Relaxed surfaces of LiTiW3N16Si8 (R3m)

Miller indices refer to the conventional cell with roughly a = 5.8 Å, c = 32.1 Å. A slab's termination, or an adsorbate's site, needn't be the most stable one. Unless it was free, the lattice is the bulk crystal's, which may come from another functional.

A (0001) slab (2 Li, 32 N, 16 Si, 2 Ti and 6 W atoms), relaxed in r2SCAN with the first 24 atoms held:
58
Lattice="5.8035 0 0 0 10.0519 0 0 0 25.4346" pbc="T T F"
N 0 1.66 11.69
N 2.902 1.675 11.687
N 1.464 4.196 11.69
N 4.34 4.196 11.69
N 0 6.701 11.687
N 2.902 6.686 11.69
N 1.438 9.222 11.69
N 4.366 9.222 11.69
W 1.448 0.836 12.929
W 4.355 0.836 12.929
Ti 0 3.351 12.909
W 2.902 3.354 12.929
W 1.454 5.862 12.929
W 4.35 5.862 12.929
W 0 8.38 12.929
Ti 2.902 8.377 12.909
N 0 1.679 14.146
N 1.448 4.187 14.146
N 4.356 4.187 14.146
N 2.902 6.705 14.146
N 1.454 9.213 14.146
N 4.35 9.213 14.146
N 2.902 1.675 14.208
N 0 6.701 14.208
Li 0 8.395 7.985
N 2.902 0.001 9.446
N 1.451 2.508 9.447
N 4.353 2.508 9.447
N 0 5.024 9.448
N 2.902 5.029 9.427
N 1.427 7.555 9.406
N 4.377 7.555 9.406
N 0 10.02 9.39
Si 0 1.681 9.976
Si 2.902 1.686 9.964
Si 1.454 4.184 9.979
Si 4.349 4.184 9.979
Si 0 6.669 10
Si 2.902 6.69 9.973
Si 1.468 9.229 10.017
Si 4.336 9.229 10.017
Si 0 1.644 15.825
Si 1.468 4.203 15.823
Si 4.335 4.203 15.823
Si 2.902 1.667 15.924
Si 0 6.711 15.922
Si 2.902 6.714 15.86
Si 1.454 9.208 15.862
Si 4.35 9.208 15.862
N 0 4.991 16.449
N 2.902 5.026 16.4
N 1.455 7.538 16.412
N 4.349 7.538 16.412
N 0 10.05 16.399
N 2.902 10.05 16.414
N 1.424 2.531 16.451
N 4.38 2.531 16.451
Li 0 3.35 17.857

A (0001) slab (1 Li, 16 N, 8 Si, 1 Ti and 3 W atoms), relaxed in r2SCAN with the first 8 atoms held:
29
Lattice="5.8035 0 0 -2.9017 5.026 0 0 0 23.4077" pbc="T T F"
Ti 0 0 10.882
W 2.902 0.003 10.902
W 1.454 2.511 10.902
W 4.35 2.511 10.902
N 1.448 0.836 12.119
N 4.356 0.836 12.119
N 2.902 3.354 12.119
N 0 3.351 12.181
N 0 1.675 7.448
N 2.902 1.675 7.435
N -1.451 4.188 7.448
N 1.451 4.188 7.448
Si 1.452 0.838 7.942
Si 4.351 0.838 7.942
Si 2.902 3.349 7.942
Si 0 3.351 7.922
N 1.461 0.844 9.676
N 4.342 0.844 9.676
N 2.902 3.339 9.676
N 0 3.351 9.667
Si 1.469 0.848 13.783
Si 4.335 0.848 13.783
Si 2.902 3.33 13.783
Si 0 3.351 13.885
N 0 1.645 14.44
N 2.902 1.675 14.393
N -1.477 4.204 14.44
N 1.477 4.204 14.44
Li 0 0 15.782

A (01-12) slab (3 Li, 48 N, 24 Si, 3 Ti and 9 W atoms), relaxed in r2SCAN with the first 34 atoms held:
87
Lattice="5.8035 0 0 0 11.2072 0 0 0 29.1128" pbc="T T F"
Si 0 4.901 11.631
Si 2.902 4.871 11.636
N 0 6.514 12.166
N 2.902 6.515 12.151
Li 0 1.895 12.459
N 1.428 0.099 12.76
N 4.376 0.099 12.76
N 0 8.863 12.882
N 2.902 8.921 12.904
N 0 3.829 13.065
N 2.902 3.878 13.08
W 1.448 7.45 13.323
W 4.355 7.45 13.323
Si 0 10.468 13.403
Si 2.902 10.567 13.42
Si 1.462 4.144 14.048
Si 4.341 4.144 14.048
N 1.438 5.77 14.543
N 4.366 5.77 14.543
N 0 10.504 15.156
N 2.902 10.543 15.196
N 1.454 8.11 15.285
N 4.35 8.11 15.285
N 1.451 3.127 15.478
N 4.353 3.127 15.478
W 0 6.7 15.716
Ti 2.902 6.68 15.713
Si 1.44 9.723 15.782
Si 4.364 9.723 15.782
Si 0 3.369 16.432
Si 2.902 3.398 16.427
N 0 5.013 16.947
N 2.902 5.012 16.962
Li 2.902 0.393 17.255
N 2.902 7.954 7.471
N 0 9.148 7.45
Li 2.902 3.338 7.628
N 1.499 1.726 8.207
N 4.304 1.726 8.207
N 2.902 10.416 8.246
N 2.902 5.166 8.413
N 0 5.264 8.405
W 1.586 8.918 8.379
W 4.217 8.918 8.379
Si 2.902 0.936 8.682
Si 0 1.565 8.812
Si 1.452 5.524 9.146
Si 4.351 5.524 9.146
N 1.462 7.316 9.717
N 4.341 7.316 9.717
N 1.422 9.607 10.414
N 4.381 9.607 10.414
N 2.902 0.789 10.471
N 0 0.87 10.477
N 1.449 4.666 10.762
N 4.355 4.666 10.762
Ti 0 8.169 10.858
W 2.902 8.189 10.915
Si 1.461 0.04 10.97
Si 4.343 0.04 10.97
N 1.482 9.792 17.547
N 4.321 9.792 17.547
N 0 7.398 17.674
N 2.902 7.352 17.715
N 2.902 2.308 17.845
N 0 2.345 17.85
W 1.45 5.953 18.15
W 4.353 5.953 18.15
Si 2.902 8.969 18.241
Si 0 9.057 18.171
Si 1.433 2.563 18.827
Si 4.371 2.563 18.827
N 1.459 4.214 19.294
N 4.345 4.214 19.294
N 0 8.982 19.873
N 2.902 8.914 19.993
N 1.431 1.653 20.282
N 4.372 1.653 20.282
N 1.443 6.502 20.29
N 4.36 6.502 20.29
Ti 0 5.119 20.405
W 2.902 4.995 20.479
Si 1.39 8.224 20.675
Si 4.414 8.224 20.675
Si 0 1.091 21.193
Si 2.902 1.894 21.367
N 2.902 3.665 21.717

A (11-20) slab (4 Li, 64 N, 32 Si, 4 Ti and 12 W atoms), relaxed in r2SCAN with the first 58 atoms held:
116
Lattice="10.0519 0 0 3.3506 10.6946 0 0 0 24.9192" pbc="T T F"
W 2.511 0 10.292
W 7.537 0 10.298
N 0.836 1.216 10.298
N 5.862 1.216 10.292
Si 5.87 2.904 10.306
Si 10.896 2.904 10.284
N 4.202 3.511 10.272
N 9.228 3.511 10.318
N 2.513 7.213 10.295
N 7.539 7.213 10.295
Si 4.182 7.756 10.306
Si 9.208 7.756 10.284
N 4.196 9.456 10.282
N 9.222 9.456 10.308
W 5.029 0 11.746
N 8.38 1.216 11.746
N 3.351 1.279 11.746
Si 8.364 2.904 11.746
Si 3.351 3.003 11.746
N 1.649 3.511 11.746
N 6.701 3.462 11.746
Li 10.052 5.135 11.746
N 5.026 7.213 11.746
N 10.052 7.162 11.746
Si 6.701 7.729 11.746
Si 11.74 7.756 11.746
N 6.701 9.452 11.746
N 11.712 9.456 11.746
Ti 3.351 10.674 11.746
W 2.511 0 13.199
W 7.537 0 13.194
N 0.836 1.216 13.194
N 5.862 1.216 13.2
Si 5.87 2.904 13.185
Si 10.896 2.904 13.208
N 4.202 3.511 13.22
N 9.228 3.511 13.173
N 2.513 7.213 13.197
N 7.539 7.213 13.196
Si 4.182 7.756 13.185
Si 9.208 7.756 13.208
N 4.196 9.456 13.21
N 9.222 9.456 13.184
W 0.003 0 14.647
N 3.354 1.216 14.647
N 8.377 1.279 14.647
Si 3.338 2.904 14.647
Si 8.377 3.003 14.647
N 1.675 3.462 14.647
N 6.675 3.511 14.647
Li 5.026 5.135 14.647
N 5.026 7.162 14.647
N 10.052 7.213 14.647
Si 11.727 7.729 14.647
Si 6.714 7.756 14.647
N 6.686 9.456 14.647
N 11.727 9.452 14.647
Ti 8.377 10.674 14.647
N 1.772 1.882 6.53
N 9.819 9.053 6.858
N 6.038 1.244 7.154
N 4.286 9.547 7.211
N 9.326 3.378 7.408
N 7.592 7.2 7.441
W 2.179 0.337 7.462
Si 10.878 2.893 7.472
N 2.596 7.154 7.464
Si 9.131 7.686 7.529
W 10.667 10.568 7.46
Si 5.733 2.799 7.614
N 4.345 3.655 7.554
Si 4 7.949 7.61
Li 5.017 5.233 8.602
N 6.742 9.533 8.748
Ti 5.003 0.012 8.822
N 8.442 1.19 8.801
N 3.348 1.282 8.797
Si 3.369 3.031 8.774
Si 8.465 2.974 8.767
N 5.065 7.263 8.835
Si 11.761 7.654 8.779
Si 6.768 7.787 8.767
N 11.751 9.437 8.822
N 6.759 3.431 8.866
N 1.695 3.479 8.874
N 10.079 7.194 8.884
W 3.377 10.652 8.856
N 4.214 3.521 16.042
N 5.906 1.245 16.129
Si 10.915 2.928 16.126
N 9.252 3.491 16.095
N 2.535 7.228 16.076
N 7.554 7.22 16.081
Si 9.23 7.685 16.142
N 4.258 9.469 16.134
W 5.908 10.687 16.124
W 7.563 0.003 16.191
N 0.914 1.199 16.154
Si 5.894 2.981 16.171
Si 4.21 7.715 16.174
N 9.269 9.433 16.168
Si 8.179 2.829 17.329
Si 3.185 2.93 17.324
Si 6.517 7.83 17.327
Si 11.554 7.862 17.316
W 4.979 0.019 17.437
N 1.689 3.599 17.447
Li 10.52 5.171 17.394
N 10.12 7.061 17.444
N 6.736 3.567 17.477
N 5.052 7.151 17.494
Ti 13.245 10.675 17.529
N 3.523 1.332 17.665
N 6.862 9.431 17.676
N 8.549 1.291 17.758
N 11.861 9.4 17.773

A (11-26) slab (5 Li, 80 N, 40 Si, 5 Ti and 15 W atoms), relaxed in r2SCAN with the first 85 atoms held:
145
Lattice="10.0519 0 0 3.3506 12.1677 0 0 0 30.8071" pbc="T T F"
Si 11.714 6.416 11.691
Si 6.701 6.503 11.738
N 4.999 6.95 11.981
N 10.052 6.907 11.957
N 4.187 4.242 12.159
N 9.213 4.239 12.164
N 1.675 1.388 12.264
N 6.686 1.391 12.265
N 5.864 10.896 12.471
N 10.889 10.895 12.471
Si 7.532 11.367 12.74
Si 12.558 11.378 12.72
Ti 8.377 2.462 12.847
Li 3.351 8.377 12.755
W 3.354 2.479 12.856
Si 4.195 5.719 12.976
Si 9.221 5.729 12.956
N 2.526 6.269 13.235
N 7.552 6.247 13.276
N 6.705 3.549 13.436
N 4.196 0.705 13.529
N 1.675 3.604 13.466
N 9.222 0.693 13.552
N 3.351 10.159 13.722
N 8.377 10.204 13.746
Si 5.039 10.681 14.005
Si 10.052 10.657 13.992
W 0.836 1.786 14.134
W 5.862 1.789 14.129
Si 6.688 5.032 14.241
Si 1.675 5.119 14.289
N 5.026 5.523 14.508
N 10.025 5.566 14.531
N 4.187 2.855 14.714
N 9.213 2.858 14.709
N 1.66 0.007 14.816
N 6.701 0.004 14.814
N 5.864 9.511 15.022
N 10.889 9.512 15.021
Li 8.377 6.993 15.306
Si 7.532 9.994 15.27
Si 12.558 9.983 15.29
Ti 3.351 1.078 15.397
W 8.38 1.095 15.406
Si 4.195 4.345 15.507
Si 9.221 4.335 15.526
N 2.526 4.863 15.827
N 7.552 4.885 15.786
N 1.679 2.165 15.987
N 6.701 2.22 16.017
N 7.546 11.476 16.103
N 12.572 11.489 16.08
N 3.351 8.82 16.297
N 8.377 8.775 16.272
Si 5.026 9.273 16.543
Si 10.065 9.297 16.556
W 0.836 0.405 16.679
W 5.862 0.402 16.684
Si 1.662 3.648 16.792
Si 6.701 3.735 16.839
N 10.052 4.139 17.058
N 4.999 4.182 17.081
N 4.187 1.474 17.259
N 9.213 1.471 17.265
N 5.026 10.787 17.365
N 10.037 10.791 17.366
N 5.864 8.128 17.572
N 10.889 8.127 17.572
Si 2.506 8.61 17.821
Si 7.532 8.599 17.841
Li 3.351 5.609 17.856
Ti 11.727 11.862 17.948
W 6.705 11.879 17.957
Si 4.195 2.951 18.077
Si 9.221 2.961 18.057
N 2.526 3.501 18.336
N 7.552 3.479 18.377
N 6.705 0.781 18.537
N 1.675 0.836 18.567
N 7.546 10.105 18.63
N 12.572 10.092 18.653
N 3.351 7.391 18.823
N 8.377 7.436 18.847
Si 5.039 7.913 19.106
Si 10.052 7.889 19.093
Li 0.689 0.717 6.813
N 2.504 1.336 7.418
Si 4.005 1.814 7.836
N 4.592 3.377 7.993
N 10.157 0.629 8.646
N 5.018 0.751 8.716
Si 6.768 1.149 8.683
Si 1.672 1.188 8.921
W 5.65 4.475 9.039
N 4.436 5.877 9.4
N 6.805 2.785 9.615
N 1.759 2.683 9.776
N 7.551 0.109 9.928
N 2.553 0.056 9.996
Si 9.255 0.515 10.04
Si 4.191 0.509 10.221
Ti 3.259 3.863 10.228
W 8.289 3.782 10.405
Si 3.977 6.961 10.557
N 6.757 5.019 10.816
N 9.239 2.111 10.856
N 1.762 4.906 10.929
N 2.551 7.688 10.916
N 4.214 2.082 11.007
N 3.337 11.596 11.226
N 8.405 11.563 11.237
Li 10.601 8.694 11.345
Si 5.014 12.013 11.438
Si 10.064 12.06 11.419
W 0.908 3.187 11.511
W 5.858 3.156 11.568
Si 6.706 2.329 19.334
W 4.269 11.177 19.345
W 9.22 11.167 19.256
Si 1.661 2.375 19.412
N 5.037 2.749 19.583
N 10.029 2.759 19.567
N 4.21 0.086 19.821
N 5.079 9.491 19.826
N 9.208 0.076 19.906
N 10.171 9.34 20.017
N 5.915 6.894 20.131
Si 7.449 7.291 20.306
W 11.759 10.522 20.4
Si 4.131 1.669 20.612
Ti 6.573 10.541 20.604
Si 9.277 1.66 20.737
N 2.525 2.149 20.869
N 7.535 2.061 20.853
N 5.097 11.73 21.045
N 10.18 11.462 21.263
N 8.296 8.022 21.548
Si 6.58 0.91 21.608
W 9.042 9.681 21.757
Si 1.599 1.031 22.051
N 5.038 1.322 22.115
N 10.067 1.52 22.153
N 7.745 10.763 22.591
Si 3.95 0.175 22.911
N 2.564 0.801 23.404

A (11-23) slab (4 Li, 64 N, 32 Si, 4 Ti and 12 W atoms), relaxed in r2SCAN with the first 44 atoms held:
116
Lattice="10.0519 0 0 -1.6753 11.0812 0 0 0 25.9429" pbc="T T F"
N 2.513 5.062 10.985
N 7.539 5.062 10.984
Si -0.844 5.583 11.137
Si 4.182 5.589 11.116
Si 3.338 0.523 11.256
Si 8.377 0.619 11.282
N 1.675 1.062 11.402
N 6.675 1.109 11.415
N -0.83 7.23 11.559
N 4.196 7.223 11.584
Li 5.026 2.677 11.841
W 0.836 8.422 11.893
W 5.862 8.421 11.899
N -0.839 9.595 12.218
N 4.187 9.597 12.212
N 5.026 4.633 12.371
N 0 4.682 12.385
Si 1.675 5.18 12.52
Si 6.714 5.206 12.527
Si 0.844 0.146 12.646
Si 5.87 0.14 12.667
N 4.202 0.735 12.793
N 9.228 0.723 12.838
N 1.675 6.843 12.971
N 6.686 6.846 12.972
W 3.354 8.041 13.296
Ti 8.377 8.022 13.291
N 6.705 9.216 13.615
N 1.675 9.276 13.631
N 2.513 4.302 13.785
N 7.539 4.302 13.785
Si 4.182 4.823 13.938
Si 9.208 4.829 13.916
Si 6.688 10.844 14.057
Si 1.675 10.94 14.083
N 1.649 0.349 14.216
N 6.701 0.302 14.203
N -0.83 6.463 14.385
N 4.196 6.47 14.36
Li 0 1.917 14.641
W 0.836 7.661 14.699
W 5.862 7.662 14.694
N -0.839 8.837 15.012
N 4.187 8.835 15.018
N 4.385 0.651 7.274
N 1.54 8.962 7.299
W 3.045 9.974 7.725
Ti 8.349 9.625 7.816
N 6.789 10.713 7.883
Li 2.069 3.708 8.213
N 7.552 5.737 8.205
N 2.559 5.69 8.26
N 4.369 8.093 8.384
Si 3.365 1.067 8.546
Si 3.999 6.453 8.539
Si 8.204 1.13 8.639
N 1.844 1.768 8.596
Si 9.002 6.352 8.579
N -0.776 8.001 8.573
N 6.798 1.918 8.734
W 0.918 9.174 9.075
W 5.932 9.215 9.089
N -0.774 10.383 9.323
N 4.226 10.39 9.363
N 0.022 5.456 9.592
N 5.019 5.516 9.583
Si 6.719 5.895 9.64
Si 1.693 5.964 9.689
Si 0.92 1.002 9.8
Si 5.913 1.001 9.795
N 9.28 1.399 9.983
N 4.229 1.432 10.054
N 1.69 7.63 10.144
N 6.7 7.619 10.129
Ti 3.362 8.815 10.449
W 8.391 8.796 10.459
N 1.701 9.961 10.828
N 6.711 10.015 10.826
N 5.042 3.93 15.145
N -0.012 3.933 15.164
Si 6.706 4.398 15.313
Si 1.683 4.439 15.361
Si -0.82 10.486 15.485
Si 4.205 10.527 15.47
N 2.531 11.02 15.573
N 7.562 10.996 15.563
N 6.695 6.079 15.795
N 1.671 6.101 15.858
W 8.418 7.234 16.042
Ti 3.282 7.219 16.079
N 2.543 3.504 16.519
N 6.751 8.376 16.457
N 1.684 8.481 16.488
N 7.581 3.675 16.653
Si 4.185 3.956 16.723
Si 9.29 4.1 16.833
Si 6.798 10.086 16.942
Si 1.742 10.187 16.929
N 0.054 10.624 16.977
N 5.121 10.593 16.959
N 4.239 5.695 17.072
N -0.795 5.816 17.201
W 0.52 7.206 17.508
W 5.687 6.747 17.578
N 5.095 3.121 17.881
N 0.111 3.174 17.871
Si 1.7 2.748 17.969
Si 6.491 3.989 17.964
Si 4.127 9.711 18.06
Si -0.825 9.679 18.173
N 4.602 8.148 18.289
N 7.68 10.137 18.342
N 2.684 10.463 18.295
Li 4.2 1.46 18.553
N 6.536 5.522 18.662
N 0.101 8.445 18.819

A (11-23) slab (4 Li, 64 N, 32 Si, 4 Ti and 12 W atoms), relaxed in r2SCAN with the first 44 atoms held:
116
Lattice="10.0519 0 0 -1.6753 11.0812 0 0 0 25.6228" pbc="T T F"
Si 4.182 4.823 10.817
Si 9.208 4.829 10.796
Si 6.688 10.844 10.936
Si 1.675 10.94 10.962
N 1.649 0.349 11.095
N 6.701 0.302 11.082
N 4.196 6.47 11.239
N -0.83 6.463 11.264
Li 0 1.917 11.52
W 0.836 7.661 11.579
W 5.862 7.662 11.573
N -0.839 8.837 11.892
N 4.187 8.835 11.897
N 0 3.873 12.051
N 5.026 3.922 12.065
Si 1.688 4.446 12.207
Si 6.701 4.42 12.2
Si -0.831 10.462 12.347
Si 4.195 10.467 12.326
N 2.526 11.045 12.518
N 7.552 11.057 12.473
N 1.66 6.086 12.652
N 6.701 6.083 12.651
Ti 3.351 7.263 12.971
W 8.38 7.282 12.976
N 1.679 8.456 13.295
N 6.701 8.516 13.311
N 2.513 3.542 13.465
N 7.539 3.542 13.465
Si 4.182 4.069 13.596
Si 9.208 4.063 13.618
Si 1.662 10.085 13.737
Si 6.701 10.18 13.763
N 0 10.623 13.883
N 4.999 10.671 13.896
N -0.83 5.71 14.04
N 4.196 5.703 14.065
Li 5.026 1.157 14.321
W 0.836 6.902 14.374
W 5.862 6.901 14.379
N -0.839 8.075 14.698
N 4.187 8.077 14.692
N 5.026 3.113 14.852
N 0 3.162 14.865
W 8.394 8.829 7.536
Ti 3.403 8.884 7.521
N 1.779 9.923 7.514
N 6.874 10.024 7.46
N 2.56 5.053 7.901
N -0.562 7.162 7.938
Li 6.724 3.048 8.033
N 7.57 4.886 7.952
N 4.436 7.273 8.144
Si 9.06 5.546 8.179
Si 3.142 0.317 8.275
Si 8.201 0.349 8.322
N 1.701 1.079 8.305
N 6.749 1.138 8.334
Si 4.021 5.654 8.272
W 6.021 8.517 8.735
W 0.907 8.454 8.766
N 4.253 9.669 9.034
N -0.789 9.629 9.08
N 0.02 4.702 9.277
N 5.068 4.705 9.274
Si 1.714 5.162 9.338
Si 6.732 5.249 9.387
Si 0.881 0.239 9.475
Si 5.877 0.273 9.515
N 4.187 0.654 9.648
N 9.237 0.667 9.697
N 1.68 6.856 9.839
N 6.74 6.906 9.808
W 3.386 8.045 10.122
Ti 8.416 8.047 10.185
N 6.734 9.213 10.501
N 1.705 9.255 10.512
N 2.509 4.325 10.683
N 7.536 4.336 10.683
Si 1.672 3.649 14.993
Si 6.707 3.65 15
Si -0.845 9.75 15.13
Si 4.194 9.727 15.147
N 2.523 10.266 15.234
N 7.532 10.236 15.272
N 1.71 5.334 15.475
N 6.688 5.311 15.461
W 3.365 6.538 15.793
Ti 8.398 6.494 15.752
N 1.704 7.677 16.148
N 6.734 7.616 16.209
N 2.509 2.852 16.31
N 7.546 2.854 16.317
Si 4.2 3.217 16.48
Si 9.228 3.264 16.454
Si 6.727 9.313 16.606
Si 1.705 9.4 16.622
N 0.016 9.88 16.647
N 4.255 4.93 16.715
N 5.063 9.846 16.654
N 9.292 4.96 16.755
W 0.691 6.019 17.234
W 5.749 5.978 17.16
Li 9.892 0.478 17.61
N 0.065 2.399 17.602
N 5.087 2.393 17.606
N 4.32 7.294 17.622
Si 6.479 3.244 17.664
Si 1.483 3.25 17.668
Si -0.943 8.907 17.731
Si 4.004 8.922 17.685
N -0.422 7.381 17.974
N 2.564 9.586 18.021
N 7.656 9.635 17.978
N 1.576 4.79 18.323
N 6.621 4.794 18.301

A (01-12) slab (3 Li, 48 N, 24 Si, 3 Ti and 9 W atoms), relaxed in r2SCAN with the first 39 atoms held:
87
Lattice="5.8035 0 0 0 11.2072 0 0 0 29.4323" pbc="T T F"
N 2.902 0.799 11.844
N 0 0.838 11.884
N 1.448 9.613 11.974
N 4.356 9.613 11.974
N 1.451 4.629 12.166
N 4.352 4.629 12.166
Ti 0 8.183 12.401
W 2.902 8.202 12.404
Si 1.462 0.018 12.47
Si 4.341 0.018 12.47
Si 0 4.901 13.115
Si 2.902 4.871 13.12
N 2.902 6.515 13.635
N 0 6.514 13.65
Li 0 1.895 13.943
N 1.428 0.099 14.244
N 4.376 0.099 14.244
N 0 8.863 14.367
N 2.902 8.921 14.389
N 0 3.829 14.549
N 2.902 3.878 14.564
W 1.448 7.45 14.807
W 4.355 7.45 14.807
Si 0 10.468 14.887
Si 2.902 10.567 14.904
Si 1.462 4.144 15.532
Si 4.341 4.144 15.532
N 1.438 5.77 16.027
N 4.366 5.77 16.027
N 0 10.504 16.64
N 2.902 10.543 16.68
N 1.454 8.11 16.77
N 4.35 8.11 16.77
N 1.451 3.127 16.962
N 4.353 3.127 16.962
W 0 6.7 17.2
Ti 2.902 6.68 17.198
Si 1.44 9.723 17.266
Si 4.364 9.723 17.266
N 1.45 6.09 7.511
N 4.354 6.09 7.511
Si 0 6.336 8.277
Si 2.902 6.367 8.258
Li 2.902 3.152 8.942
N 0 8.017 8.949
N 2.902 8.042 8.897
N 1.485 1.672 9.58
N 4.318 1.672 9.58
N 2.902 10.403 9.65
N 0 10.437 9.688
N 2.902 5.334 9.806
N 0 5.406 9.837
W 1.454 9.031 9.857
W 4.35 9.031 9.857
Si 0 1.013 10.029
Si 2.902 0.906 10.064
Si 1.453 5.621 10.697
Si 4.351 5.621 10.697
N 1.484 7.333 11.216
N 4.319 7.333 11.216
Si 0 3.347 17.904
Si 2.902 3.372 17.929
N 0 5.012 18.44
N 2.902 5.003 18.496
Li 2.902 0.398 18.72
N 1.484 9.775 19.022
N 4.319 9.775 19.022
N 2.902 7.331 19.219
N 0 7.392 19.171
N 2.902 2.319 19.333
N 0 2.384 19.314
W 1.422 5.931 19.646
W 4.381 5.931 19.646
Si 2.902 8.965 19.729
Si 0 9.068 19.662
Si 1.41 2.455 20.404
Si 4.393 2.455 20.404
N 1.474 4.149 20.982
N 4.329 4.149 20.982
N 0 9.044 21.354
N 2.902 8.979 21.473
N 1.464 6.608 21.781
N 4.339 6.608 21.781
Ti 0 5.188 21.939
W 2.902 5.221 21.885
Si 1.385 8.343 22.199
Si 4.419 8.343 22.199

A (02-21) slab (5 Li, 80 N, 40 Si, 5 Ti and 15 W atoms), relaxed in r2SCAN with the first 50 atoms held:
145
Lattice="5.8035 0 0 -2.9017 21.4546 0 0 0 26.8672" pbc="T T F"
N 1.454 0.886 11.241
N 4.35 0.886 11.241
N 2.902 11.613 11.236
N 0 11.675 11.244
Si 1.44 2.568 11.365
Si 4.364 2.568 11.365
Si 2.902 13.294 11.384
Si 0 13.394 11.379
W 1.454 10.334 11.981
W 4.35 10.334 11.981
Ti 0 21.042 11.978
W 2.902 21.062 11.976
Li 2.902 4.727 12.381
N 2.902 6.748 12.539
N 0 6.799 12.543
N -1.451 17.526 12.543
N 1.451 17.526 12.543
N 1.474 3.044 13.076
N 4.329 3.044 13.076
N 2.902 13.721 13.085
N 0 13.768 13.116
Si 1.44 7.274 13.427
Si 4.364 7.274 13.427
Si 0 18.003 13.407
Si 2.902 17.975 13.418
N 1.464 8.97 13.546
N 4.34 8.97 13.546
N 0 19.695 13.568
N 2.902 19.693 13.553
N 2.902 0.69 13.741
N 0 0.752 13.75
N -1.448 11.417 13.747
N 1.448 11.417 13.747
Si 2.902 2.371 13.889
Si 0 2.471 13.884
Si -1.462 13.1 13.87
Si 1.462 13.1 13.87
Ti 0 10.119 14.483
W 2.902 10.138 14.482
W -1.448 20.865 14.487
W 1.448 20.865 14.487
Li 0 15.258 14.886
N 1.451 6.602 15.048
N 4.352 6.602 15.048
N 0 17.279 15.044
N 2.902 17.33 15.048
N 0 2.844 15.621
N 2.902 2.798 15.59
N -1.428 13.575 15.581
N 1.428 13.575 15.581
Li 2.902 16.05 7.248
Li 0 5.006 7.397
N 0 7.018 7.726
N 2.902 7.209 7.667
N -1.483 17.778 7.708
N 1.483 17.778 7.708
N 0 14.252 8.237
N 2.902 14.301 8.243
N 1.419 3.515 8.264
N 4.384 3.515 8.264
Si 0 18.232 8.345
Si 1.431 7.607 8.361
Si 4.373 7.607 8.361
Si 2.902 18.353 8.388
N 1.427 9.369 8.594
N 4.376 9.369 8.594
N 0 20.055 8.618
N 2.902 20.113 8.562
N 0 1.113 8.823
Si 2.902 2.98 8.84
N -1.358 11.92 8.788
N 1.358 11.92 8.788
N 2.902 1.154 8.854
Si 0 2.882 8.891
Si -1.46 13.711 8.857
Si 1.46 13.711 8.857
Ti 2.902 10.455 9.167
W 0 10.703 9.251
W -1.443 21.272 9.305
W 1.443 21.272 9.305
N 1.453 7.036 10.102
N 4.351 7.036 10.102
N 0 17.754 10.102
N 2.902 17.771 10.105
N 0 3.161 10.677
N 2.902 3.219 10.702
N -1.464 13.902 10.665
N 1.464 13.902 10.665
Si 0 7.441 10.89
Si 2.902 7.456 10.88
Si -1.45 18.169 10.888
Si 1.45 18.169 10.888
N -1.475 19.957 11.008
N 1.475 19.957 11.008
N 0 9.222 11.058
N 2.902 9.204 11.069
Si 2.902 7.034 15.903
Si 0 7.057 15.937
Si -1.452 17.792 15.917
Si 1.452 17.792 15.917
N 0 8.779 16.134
N 2.902 8.78 16.067
N -1.441 19.508 16.089
N 1.441 19.508 16.089
N 2.902 11.264 16.244
N 1.451 0.488 16.282
N 4.353 0.488 16.282
N 0 11.218 16.313
Si 2.902 13.013 16.349
Si 1.462 2.211 16.386
Si 4.341 2.211 16.386
Si 0 12.932 16.437
W 1.48 9.946 17.04
W 4.324 9.946 17.04
W 0 20.675 17.026
Ti 2.902 20.675 17.025
Li 0 4.318 17.401
N 2.902 6.419 17.494
N -1.454 17.152 17.535
N 1.454 17.152 17.535
N 0 6.357 17.562
N 1.413 2.692 18.044
N 4.39 2.692 18.044
N 2.902 13.366 18.007
N 0 13.328 18.143
Si 2.902 17.712 18.218
Si 1.507 6.737 18.541
Si 4.297 6.737 18.541
Si 0 17.35 18.659
N 0 19.195 18.734
N 1.428 8.507 18.754
N 4.376 8.507 18.754
N 2.902 0.501 18.947
N 2.902 19.225 18.945
N 0 0.355 19.048
Si 0 2.11 19.004
N -1.438 11.088 18.975
N 1.438 11.088 18.975
Si -1.519 12.869 18.984
Si 1.519 12.869 18.984
Si 2.902 2.339 19.058
Ti 2.902 9.742 19.444
W 0 9.758 19.386
W -1.323 20.524 19.438
W 1.323 20.524 19.438
